Relaxed structures: Li2PtBr6

Sheets with different numbers of (0001) layers were taken from layered Li2PtBr6, stacked as in the bulk. Each sheet stands free in vacuum, and its atoms and in-plane lattice relaxed.

Li2PtBr6 (P-31m), relaxed in rVV10 (our DFT code):
{"group": "P-31m", "cell": {"a": 6.558, "c": 6.227}, "sites": [["Br", "6k", 0, 0.3151, 0.2374], ["Li", "2c", "1/3", "2/3", 0], ["Pt", "1a", 0, 0, 0]]}

Li2PtBr6 (P-31m), relaxed in r2SCAN+D3(BJ) (our DFT code):
{"group": "P-31m", "cell": {"a": 6.505, "c": 6.281}, "sites": [["Br", "6k", 0, 0.311, 0.2307], ["Li", "2c", "1/3", "2/3", 0], ["Pt", "1a", 0, 0, 0]]}

A sheet of Li2PtBr6 (P-31m), 1 layer, relaxed in HSE06+D3 (VASP):
9
Lattice="6.551 0 0 -3.2755 5.6733 0 0 0 15.9573" pbc="T T F"
Br 4.542 0 6.538
Br 1.005 1.74 6.538
Br -2.271 3.933 6.538
Pt 0 0 7.979
Li 3.275 1.891 7.979
Li 0 3.782 7.979
Br 2.009 0 9.42
Br -1.005 1.74 9.42
Br 2.271 3.933 9.42

A sheet of Li2PtBr6 (P-31m), 1 layer, relaxed in rVV10 (our DFT code):
9
Lattice="6.5681 0 0 -3.2841 5.6882 0 0 0 15.9573" pbc="T T F"
Br 4.51 0 6.495
Br 1.029 1.782 6.495
Br -2.255 3.906 6.495
Pt 0 0 7.979
Li 3.284 1.896 7.979
Li 0 3.792 7.979
Br 2.058 0 9.462
Br -1.029 1.782 9.462
Br 2.255 3.906 9.462

A sheet of Li2PtBr6 (P-31m), 1 layer, relaxed in r2SCAN+D3(BJ) (our DFT code):
9
Lattice="6.5285 0 0 -3.2642 5.6538 0 0 0 15.9573" pbc="T T F"
Br 4.509 0 6.526
Br 1.01 1.749 6.526
Br -2.254 3.905 6.526
Pt 0 0 7.979
Li 3.264 1.885 7.979
Li 0 3.769 7.979
Br 2.02 0 9.432
Br -1.01 1.749 9.432
Br 2.254 3.905 9.432

A sheet of Li2PtBr6 (P-31m), 2 layers, relaxed in HSE06+D3 (VASP):
18
Lattice="6.5447 0 0 -3.2723 5.6678 0 0 0 22.1849" pbc="T T F"
Br 4.537 0 6.428
Br 1.004 1.739 6.428
Br -2.268 3.929 6.428
Pt 0 0 7.868
Li 3.272 1.889 7.878
Li 0 3.779 7.878
Br 2.013 0 9.305
Br -1.007 1.744 9.305
Br 2.266 3.924 9.305
Br 4.531 0 12.88
Br 1.007 1.744 12.88
Br -2.266 3.924 12.88
Pt 0 0 14.317
Li 3.272 1.889 14.307
Li 0 3.779 14.307
Br 2.008 0 15.757
Br -1.004 1.739 15.757
Br 2.268 3.929 15.757

A sheet of Li2PtBr6 (P-31m), 2 layers, relaxed in rVV10 (our DFT code):
18
Lattice="6.5614 0 0 -3.2807 5.6823 0 0 0 22.1849" pbc="T T F"
Br 4.506 0 6.48
Br 1.028 1.78 6.48
Br -2.253 3.902 6.48
Pt 0 0 7.966
Li 3.281 1.894 7.962
Li 0 3.788 7.962
Br 2.067 0 9.444
Br -1.034 1.79 9.444
Br 2.247 3.892 9.444
Br 4.494 0 12.741
Br 1.034 1.79 12.741
Br -2.247 3.892 12.741
Pt 0 0 14.219
Li 3.281 1.894 14.223
Li 0 3.788 14.223
Br 2.055 0 15.705
Br -1.028 1.78 15.705
Br 2.253 3.902 15.705

A sheet of Li2PtBr6 (P-31m), 2 layers, relaxed in r2SCAN+D3(BJ) (our DFT code):
18
Lattice="6.5175 0 0 -3.2588 5.6444 0 0 0 22.1849" pbc="T T F"
Br 4.5 0 6.495
Br 1.009 1.747 6.495
Br -2.25 3.897 6.495
Pt 0 0 7.948
Li 3.259 1.881 7.952
Li 0 3.763 7.952
Br 2.025 0 9.397
Br -1.012 1.754 9.397
Br 2.246 3.891 9.397
Br 4.493 0 12.788
Br 1.012 1.754 12.788
Br -2.246 3.891 12.788
Pt 0 0 14.237
Li 3.259 1.881 14.233
Li 0 3.763 14.233
Br 2.018 0 15.69
Br -1.009 1.747 15.69
Br 2.25 3.897 15.69

A sheet of Li2PtBr6 (P-31m), 3 layers, relaxed in HSE06+D3 (VASP):
27
Lattice="6.5435 0 0 -3.2718 5.6669 0 0 0 28.4124" pbc="T T F"
Br 4.535 0 6.375
Br 1.004 1.739 6.375
Br -2.268 3.928 6.375
Pt 0 0 7.814
Li 3.272 1.889 7.832
Li 0 3.778 7.832
Br 2.014 0 9.25
Br -1.007 1.744 9.25
Br 2.265 3.923 9.25
Br 4.53 0 12.773
Br 1.007 1.744 12.773
Br -2.265 3.923 12.773
Pt 0 0 14.206
Li 3.272 1.889 14.206
Li 0 3.778 14.206
Br 2.014 0 15.639
Br -1.007 1.744 15.639
Br 2.265 3.923 15.639
Br 4.53 0 19.162
Br 1.007 1.744 19.162
Br -2.265 3.923 19.162
Pt 0 0 20.599
Li 3.272 1.889 20.58
Li 0 3.778 20.58
Br 2.008 0 22.038
Br -1.004 1.739 22.038
Br 2.268 3.928 22.038

A sheet of Li2PtBr6 (P-31m), 3 layers, relaxed in rVV10 (our DFT code):
27
Lattice="6.5593 0 0 -3.2797 5.6805 0 0 0 28.4124" pbc="T T F"
Br 4.504 0 6.471
Br 1.027 1.78 6.471
Br -2.252 3.901 6.471
Pt 0 0 7.958
Li 3.28 1.894 7.953
Li 0 3.787 7.953
Br 2.067 0 9.436
Br -1.034 1.79 9.436
Br 2.246 3.89 9.436
Br 4.494 0 12.727
Br 1.033 1.789 12.727
Br -2.247 3.892 12.727
Pt 0 0 14.206
Li 3.28 1.894 14.206
Li 0 3.787 14.206
Br 2.065 0 15.686
Br -1.033 1.789 15.686
Br 2.247 3.892 15.686
Br 4.492 0 18.976
Br 1.034 1.79 18.976
Br -2.246 3.89 18.976
Pt 0 0 20.454
Li 3.28 1.894 20.459
Li 0 3.787 20.459
Br 2.055 0 21.941
Br -1.027 1.78 21.941
Br 2.252 3.901 21.941

A sheet of Li2PtBr6 (P-31m), 3 layers, relaxed in r2SCAN+D3(BJ) (our DFT code):
27
Lattice="6.5144 0 0 -3.2572 5.6417 0 0 0 28.4124" pbc="T T F"
Br 4.497 0 6.484
Br 1.009 1.747 6.484
Br -2.249 3.895 6.484
Pt 0 0 7.938
Li 3.257 1.881 7.942
Li 0 3.761 7.942
Br 2.025 0 9.386
Br -1.013 1.754 9.386
Br 2.245 3.888 9.386
Br 4.49 0 12.759
Br 1.012 1.753 12.759
Br -2.245 3.888 12.759
Pt 0 0 14.206
Li 3.257 1.881 14.206
Li 0 3.761 14.206
Br 2.024 0 15.653
Br -1.012 1.753 15.653
Br 2.245 3.888 15.653
Br 4.489 0 19.026
Br 1.013 1.754 19.026
Br -2.245 3.888 19.026
Pt 0 0 20.475
Li 3.257 1.881 20.47
Li 0 3.761 20.47
Br 2.017 0 21.928
Br -1.009 1.747 21.928
Br 2.249 3.895 21.928
